Relaxed structures: P6/mmm NbAu2(10-10) on R-3m Y2C(0001)

7 cells of NbAu2(10-10) on 8 of Y2C(0001), with [1-21-6] along [1-210]; the film is strained by +1.6% and −0.2% in the plane and −0.4% along its normal. The learned potential PET-MAD placed the film on the substrate, for up to three pairs of terminations. DFT then relaxed up to 6 Å on each side of the interface, with the rest of the substrate held and the rest of the film rigid, and the same atoms of each slab alone.

The interface (42 Au, 16 C, 21 Nb and 32 Y atoms), relaxed in r2SCAN+rVV10:
111
Lattice="7.2204 0 0 0 12.506 0 0 0 35.84" pbc="T T F"
Y 0.017 2.097 7.019
Y 3.627 2.097 7.019
Y 1.822 5.223 7.019
Y 5.433 5.223 7.019
Y 0.017 8.35 7.019
Y 3.627 8.35 7.019
Y 1.822 11.476 7.019
Y 5.433 11.476 7.019
C 1.819 1.056 8.313
C 5.43 1.056 8.313
C 0.015 4.183 8.313
C 3.625 4.183 8.313
C 1.819 7.309 8.313
C 5.43 7.309 8.313
C 0.015 10.436 8.313
C 3.625 10.436 8.313
Y 0.02 0.013 9.697
Y 3.63 0.013 9.697
Y 1.825 3.139 9.697
Y 5.435 3.139 9.697
Y 0.02 6.266 9.697
Y 3.63 6.266 9.697
Y 1.825 9.392 9.697
Y 5.435 9.392 9.697
Y 5.377 1.053 13.114
Y 3.55 4.189 13.112
Y 7.209 4.182 13.086
Y 1.799 7.316 13.129
Y 5.382 7.321 13.095
Y 1.814 1.049 13.176
Y 0.013 10.442 13.152
Y 3.598 10.454 13.186
C 3.609 0.045 14.443
C 5.361 3.143 14.353
C 1.76 3.166 14.449
C 3.571 6.258 14.379
C 7.191 6.261 14.399
C 5.417 9.383 14.382
C 7.219 0.023 14.458
C 1.805 9.399 14.475
Y 5.411 5.211 15.714
Y 7.155 2.138 15.75
Y 7.215 8.311 15.77
Y 5.47 11.55 15.819
Y 3.579 2.157 15.894
Y 1.767 5.22 15.908
Y 3.601 8.3 15.876
Y 1.809 11.436 15.984
Au 4.331 10.23 17.903
Au 3.436 0.298 18.139
Au 6.232 3.799 18.1
Au 3.942 5.691 18.118
Au 1.686 7.409 18.078
Au 7.041 9.779 18.133
Au 1.27 2.008 18.18
Nb 5.677 1.264 19.444
Nb 3.631 3.016 19.43
Nb 6.61 6.481 19.426
Nb 1.452 4.7 19.459
Nb 4.571 8.127 19.518
Nb 0.52 12.047 19.477
Nb 2.277 10.101 19.551
Au 5.092 11.019 20.573
Au 3.026 0.264 20.835
Au 6.126 3.861 20.819
Au 4.029 5.619 20.825
Au 1.977 7.433 20.803
Au 7.079 9.172 20.806
Au 0.962 2.064 20.872
Au 6.578 0.241 22.096
Au 4.567 2.071 22.108
Au 2.507 3.849 22.122
Au 0.448 5.639 22.115
Au 5.575 7.395 22.133
Au 3.566 9.259 22.085
Au 1.435 10.98 22.128
Nb 1.978 1.165 23.459
Nb 7.136 2.952 23.459
Nb 5.073 4.739 23.459
Nb 3.01 6.525 23.459
Nb 0.947 8.312 23.459
Nb 6.104 10.098 23.459
Nb 4.041 11.885 23.459
Au 6.617 0.271 24.796
Au 4.554 2.058 24.796
Au 2.491 3.844 24.796
Au 0.428 5.631 24.796
Au 5.585 7.417 24.796
Au 3.522 9.204 24.796
Au 1.459 10.991 24.796
Au 3.008 0.269 26.078
Au 0.945 2.055 26.078
Au 6.102 3.842 26.078
Au 4.039 5.629 26.078
Au 1.976 7.415 26.078
Au 7.134 9.202 26.078
Au 5.071 10.988 26.078
Nb 5.586 1.16 27.441
Nb 3.523 2.946 27.441
Nb 1.46 4.733 27.441
Nb 6.618 6.519 27.441
Nb 4.555 8.306 27.441
Nb 2.492 10.093 27.441
Nb 0.429 11.879 27.441
Au 3.004 0.263 28.781
Au 0.941 2.049 28.781
Au 6.098 3.836 28.781
Au 4.035 5.622 28.781
Au 1.973 7.409 28.781
Au 7.13 9.196 28.781
Au 5.067 10.982 28.781

The strained slab of P6/mmm NbAu2(10-10) alone (42 Au and 21 Nb atoms), relaxed in r2SCAN+rVV10:
63
Lattice="7.2204 0 0 0 12.506 0 0 0 24" pbc="T T F"
Au 3 0.298 6.674
Au 0.934 2.081 6.675
Au 6.091 3.867 6.674
Au 4.033 5.659 6.674
Au 1.964 7.439 6.675
Au 7.128 9.233 6.674
Au 5.058 11.012 6.674
Nb 5.575 1.196 8.027
Nb 3.512 2.982 8.027
Nb 1.449 4.77 8.027
Nb 6.609 6.554 8.028
Nb 4.542 8.344 8.027
Nb 2.483 10.128 8.028
Nb 0.417 11.915 8.027
Au 2.997 0.305 9.366
Au 0.934 2.091 9.366
Au 6.092 3.879 9.366
Au 4.027 5.664 9.366
Au 1.966 7.452 9.367
Au 7.122 9.237 9.366
Au 5.06 11.025 9.366
Au 6.607 0.305 10.661
Au 4.544 2.092 10.661
Au 2.481 3.878 10.661
Au 0.419 5.665 10.661
Au 5.575 7.451 10.661
Au 3.513 9.239 10.661
Au 1.449 11.024 10.661
Nb 1.965 1.199 12.005
Nb 7.123 2.986 12.005
Nb 5.06 4.772 12.005
Nb 2.997 6.559 12.005
Nb 0.934 8.345 12.005
Nb 6.091 10.132 12.005
Nb 4.028 11.918 12.005
Au 6.604 0.305 13.342
Au 4.541 2.091 13.342
Au 2.478 3.878 13.342
Au 0.415 5.664 13.342
Au 5.572 7.451 13.342
Au 3.509 9.238 13.342
Au 1.446 11.024 13.342
Au 2.995 0.302 14.623
Au 0.932 2.089 14.623
Au 6.09 3.876 14.623
Au 4.027 5.662 14.623
Au 1.964 7.449 14.623
Au 7.121 9.235 14.623
Au 5.058 11.022 14.623
Nb 5.574 1.193 15.986
Nb 3.511 2.98 15.986
Nb 1.448 4.766 15.986
Nb 6.605 6.553 15.986
Nb 4.542 8.339 15.986
Nb 2.479 10.126 15.986
Nb 0.416 11.913 15.986
Au 2.991 0.296 17.326
Au 0.928 2.083 17.326
Au 6.086 3.869 17.326
Au 4.023 5.656 17.326
Au 1.96 7.442 17.326
Au 7.117 9.229 17.326
Au 5.054 11.016 17.326

The interface (42 Au, 16 C, 21 Nb and 32 Y atoms), relaxed in r2SCAN+rVV10:
111
Lattice="7.2204 0 0 0 12.506 0 0 0 34.56" pbc="T T F"
Y 0.017 2.097 6.551
Y 3.627 2.097 6.551
Y 1.822 5.223 6.551
Y 5.433 5.223 6.551
Y 0.017 8.35 6.551
Y 3.627 8.35 6.551
Y 1.822 11.476 6.551
Y 5.433 11.476 6.551
C 1.819 1.056 7.845
C 5.43 1.056 7.845
C 0.015 4.183 7.845
C 3.625 4.183 7.845
C 1.819 7.309 7.845
C 5.43 7.309 7.845
C 0.015 10.436 7.845
C 3.625 10.436 7.845
Y 0.02 0.013 9.23
Y 3.63 0.013 9.23
Y 1.825 3.139 9.23
Y 5.435 3.139 9.23
Y 0.02 6.266 9.23
Y 3.63 6.266 9.23
Y 1.825 9.392 9.23
Y 5.435 9.392 9.23
Y 5.381 1.028 12.613
Y 0.027 4.151 12.62
Y 3.546 4.175 12.634
Y 5.417 7.3 12.621
Y 1.797 1.028 12.687
Y 1.84 7.281 12.686
Y 0.036 10.399 12.694
Y 3.579 10.418 12.679
C 5.386 3.094 13.862
C 3.629 6.239 13.907
C 3.596 12.504 13.905
C 1.785 3.122 13.969
C 0.018 6.234 13.951
C 1.838 9.38 14.009
C 5.422 9.358 13.96
C 7.216 12.489 14.038
Y 5.447 5.175 15.178
Y 5.378 11.482 15.249
Y 7.167 2.08 15.305
Y 0.042 8.248 15.324
Y 3.611 2.151 15.357
Y 3.681 8.3 15.39
Y 1.754 11.46 15.52
Y 1.77 5.162 15.561
Au 3.529 0.315 17.517
Au 6.563 3.961 17.501
Au 2.034 7.485 17.502
Au 1.547 2.199 17.628
Au 4.304 5.931 17.6
Au 0.376 9.588 17.711
Au 5.394 10.995 17.943
Au 7.086 0.434 18.878
Au 4.998 2.205 18.895
Au 6.046 7.598 18.867
Au 3.765 9.111 18.878
Au 2.963 4.032 18.959
Au 0.775 5.678 19.008
Au 1.997 11.201 19.043
Nb 5.481 4.875 20.197
Nb 2.421 1.33 20.264
Nb 0.318 3.069 20.268
Nb 3.396 6.653 20.319
Nb 1.345 8.406 20.294
Nb 4.44 12.098 20.332
Nb 6.587 10.218 20.35
Au 7.044 0.412 21.615
Au 4.981 2.205 21.625
Au 5.999 7.553 21.607
Au 3.953 9.351 21.6
Au 2.911 3.98 21.655
Au 0.843 5.77 21.68
Au 1.886 11.127 21.699
Au 3.428 0.411 22.934
Au 1.365 2.198 22.934
Au 6.523 3.985 22.934
Au 4.46 5.771 22.934
Au 2.397 7.558 22.934
Au 0.334 9.344 22.934
Au 5.491 11.131 22.934
Nb 6.011 1.305 24.295
Nb 3.948 3.092 24.295
Nb 1.885 4.879 24.295
Nb 7.042 6.665 24.295
Nb 4.98 8.452 24.295
Nb 2.917 10.238 24.295
Nb 0.854 12.025 24.295
Au 3.433 0.412 25.579
Au 1.371 2.199 25.579
Au 6.528 3.985 25.579
Au 4.465 5.772 25.579
Au 2.402 7.559 25.579
Au 0.339 9.345 25.579
Au 5.496 11.132 25.579
Au 7.046 0.415 27.227
Au 4.982 2.202 27.227
Au 2.92 3.988 27.227
Au 0.857 5.775 27.227
Au 6.014 7.561 27.227
Au 3.951 9.348 27.227
Au 1.888 11.135 27.227
Nb 2.407 1.306 27.991
Nb 0.344 3.093 27.991
Nb 5.502 4.88 27.991
Nb 3.439 6.666 27.991
Nb 1.376 8.453 27.991
Nb 6.533 10.239 27.991
Nb 4.47 12.026 27.991

The strained slab of P6/mmm NbAu2(10-10) alone (42 Au and 21 Nb atoms), relaxed in r2SCAN+rVV10:
63
Lattice="7.2204 0 0 0 12.506 0 0 0 24" pbc="T T F"
Au 3.416 0.417 6.849
Au 1.353 2.204 6.849
Au 6.51 3.991 6.849
Au 4.447 5.778 6.848
Au 2.384 7.564 6.848
Au 0.321 9.35 6.848
Au 5.479 11.137 6.848
Au 7.041 0.405 8.156
Au 4.978 2.191 8.156
Au 2.915 3.978 8.156
Au 0.852 5.765 8.156
Au 6.01 7.551 8.156
Au 3.947 9.338 8.156
Au 1.883 11.124 8.156
Nb 2.394 1.303 9.4
Nb 0.331 3.09 9.4
Nb 5.489 4.876 9.4
Nb 3.426 6.663 9.4
Nb 1.362 8.45 9.4
Nb 6.519 10.236 9.4
Nb 4.457 12.023 9.4
Au 7.036 0.41 10.84
Au 4.973 2.196 10.84
Au 2.91 3.983 10.84
Au 0.847 5.77 10.84
Au 6.005 7.556 10.84
Au 3.942 9.343 10.84
Au 1.879 11.129 10.84
Au 3.424 0.411 12.098
Au 1.361 2.198 12.098
Au 6.518 3.985 12.098
Au 4.455 5.771 12.098
Au 2.392 7.558 12.098
Au 0.329 9.344 12.098
Au 5.487 11.131 12.098
Nb 6.007 1.305 13.458
Nb 3.944 3.092 13.458
Nb 1.881 4.879 13.458
Nb 7.038 6.665 13.458
Nb 4.975 8.452 13.458
Nb 2.912 10.238 13.458
Nb 0.849 12.025 13.458
Au 3.429 0.412 14.743
Au 1.366 2.199 14.743
Au 6.524 3.985 14.743
Au 4.461 5.772 14.743
Au 2.398 7.559 14.743
Au 0.335 9.345 14.743
Au 5.492 11.132 14.743
Au 7.041 0.415 16.39
Au 4.978 2.202 16.39
Au 2.915 3.988 16.39
Au 0.852 5.775 16.39
Au 6.01 7.561 16.39
Au 3.947 9.348 16.39
Au 1.884 11.135 16.39
Nb 2.403 1.306 17.154
Nb 0.34 3.093 17.154
Nb 5.498 4.88 17.154
Nb 3.435 6.666 17.154
Nb 1.371 8.453 17.154
Nb 6.529 10.239 17.154
Nb 4.466 12.026 17.154

The interface (42 Au, 16 C, 21 Nb and 32 Y atoms), relaxed in r2SCAN+rVV10:
111
Lattice="7.2204 0 0 0 12.506 0 0 0 35.84" pbc="T T F"
Y 0.017 2.097 6.941
Y 3.627 2.097 6.941
Y 1.822 5.223 6.941
Y 5.433 5.223 6.941
Y 0.017 8.35 6.941
Y 3.627 8.35 6.941
Y 1.822 11.476 6.941
Y 5.433 11.476 6.941
C 1.819 1.056 8.235
C 5.43 1.056 8.235
C 0.015 4.183 8.235
C 3.625 4.183 8.235
C 1.819 7.309 8.235
C 5.43 7.309 8.235
C 0.015 10.436 8.235
C 3.625 10.436 8.235
Y 0.02 0.013 9.62
Y 3.63 0.013 9.62
Y 1.825 3.139 9.62
Y 5.435 3.139 9.62
Y 0.02 6.266 9.62
Y 3.63 6.266 9.62
Y 1.825 9.392 9.62
Y 5.435 9.392 9.62
Y 1.809 1.037 13.042
Y 5.421 1.046 12.99
Y 0.056 4.163 13.023
Y 3.59 4.17 13.018
Y 5.418 7.286 13.009
Y 0.041 10.404 13.034
Y 3.579 10.417 13.02
Y 1.81 7.289 13.056
C 3.617 0.003 14.292
C 5.437 3.11 14.312
C 3.602 6.249 14.292
C 5.42 9.361 14.326
C 0.042 0.007 14.383
C 1.835 3.131 14.368
C 0.031 6.258 14.372
C 1.817 9.395 14.377
Y 5.442 5.193 15.572
Y 5.414 11.473 15.563
Y 0.005 2.092 15.727
Y 3.618 2.073 15.703
Y 3.616 8.332 15.712
Y 7.217 8.324 15.739
Y 1.819 5.211 15.857
Y 1.79 11.468 15.853
Nb 3.874 0.274 18.505
Nb 1.811 2.086 18.535
Nb 6.957 3.916 18.511
Nb 4.864 5.672 18.561
Nb 2.795 7.407 18.56
Nb 0.826 9.289 18.562
Nb 5.974 11.024 18.563
Au 6.451 1.205 19.375
Au 4.384 2.982 19.375
Au 2.301 4.762 19.442
Au 0.245 6.564 19.416
Au 5.423 8.349 19.374
Au 3.374 10.129 19.413
Au 1.315 11.93 19.453
Au 2.857 1.217 21.003
Au 0.761 2.971 21.003
Au 5.924 4.763 21.007
Au 3.88 6.571 21.013
Au 1.809 8.346 21.017
Au 6.957 10.123 21.014
Au 4.91 11.929 21.005
Nb 0.261 0.307 22.235
Nb 5.42 2.093 22.242
Nb 3.351 3.883 22.235
Nb 1.291 5.66 22.239
Nb 6.452 7.449 22.242
Nb 4.386 9.242 22.238
Nb 2.326 11.033 22.243
Au 2.838 1.2 23.669
Au 0.775 2.986 23.669
Au 5.933 4.773 23.669
Au 3.87 6.559 23.669
Au 1.807 8.346 23.669
Au 6.964 10.133 23.669
Au 4.901 11.919 23.669
Au 6.451 1.198 24.924
Au 4.388 2.985 24.924
Au 2.325 4.771 24.924
Au 0.262 6.558 24.924
Au 5.419 8.344 24.924
Au 3.356 10.131 24.924
Au 1.293 11.918 24.924
Nb 3.883 0.31 26.323
Nb 1.82 2.097 26.323
Nb 6.977 3.884 26.323
Nb 4.914 5.67 26.323
Nb 2.851 7.457 26.323
Nb 0.788 9.243 26.323
Nb 5.946 11.03 26.323
Au 6.455 1.196 27.597
Au 4.392 2.983 27.597
Au 2.329 4.769 27.597
Au 0.266 6.556 27.597
Au 5.423 8.342 27.597
Au 3.36 10.129 27.597
Au 1.297 11.916 27.597
Au 2.837 1.2 28.925
Au 0.774 2.987 28.925
Au 5.932 4.774 28.925
Au 3.869 6.56 28.925
Au 1.806 8.347 28.925
Au 6.963 10.133 28.925
Au 4.9 11.92 28.925

The strained slab of P6/mmm NbAu2(10-10) alone (42 Au and 21 Nb atoms), relaxed in r2SCAN+rVV10:
63
Lattice="7.2204 0 0 0 12.506 0 0 0 24" pbc="T T F"
Nb 3.864 0.314 6.797
Nb 1.799 2.102 6.798
Nb 6.956 3.889 6.797
Nb 4.895 5.673 6.798
Nb 2.829 7.463 6.797
Nb 0.77 9.245 6.798
Nb 5.923 11.037 6.798
Au 6.441 1.209 7.666
Au 4.378 2.995 7.666
Au 2.315 4.782 7.665
Au 0.252 6.568 7.667
Au 5.41 8.355 7.665
Au 3.347 10.141 7.667
Au 1.283 11.928 7.665
Au 2.831 1.208 9.24
Au 0.768 2.995 9.24
Au 5.925 4.781 9.24
Au 3.862 6.568 9.24
Au 1.799 8.354 9.241
Au 6.957 10.141 9.24
Au 4.894 11.928 9.241
Nb 0.252 0.315 10.49
Nb 5.409 2.101 10.49
Nb 3.346 3.888 10.49
Nb 1.283 5.675 10.49
Nb 6.44 7.461 10.49
Nb 4.378 9.248 10.49
Nb 2.314 11.034 10.49
Au 2.827 1.208 11.905
Au 0.764 2.994 11.905
Au 5.922 4.781 11.905
Au 3.859 6.568 11.905
Au 1.796 8.354 11.905
Au 6.953 10.141 11.905
Au 4.89 11.927 11.905
Au 6.44 1.206 13.161
Au 4.377 2.993 13.161
Au 2.314 4.779 13.161
Au 0.251 6.566 13.161
Au 5.408 8.353 13.161
Au 3.345 10.139 13.161
Au 1.282 11.926 13.161
Nb 3.872 0.319 14.559
Nb 1.809 2.105 14.559
Nb 6.966 3.892 14.559
Nb 4.903 5.678 14.559
Nb 2.84 7.465 14.559
Nb 0.777 9.252 14.559
Nb 5.935 11.038 14.559
Au 6.444 1.204 15.833
Au 4.381 2.991 15.833
Au 2.318 4.778 15.833
Au 0.255 6.564 15.833
Au 5.412 8.351 15.833
Au 3.349 10.137 15.833
Au 1.286 11.924 15.833
Au 2.826 1.209 17.161
Au 0.763 2.995 17.161
Au 5.921 4.782 17.161
Au 3.858 6.569 17.161
Au 1.795 8.355 17.161
Au 6.952 10.142 17.161
Au 4.889 11.928 17.161
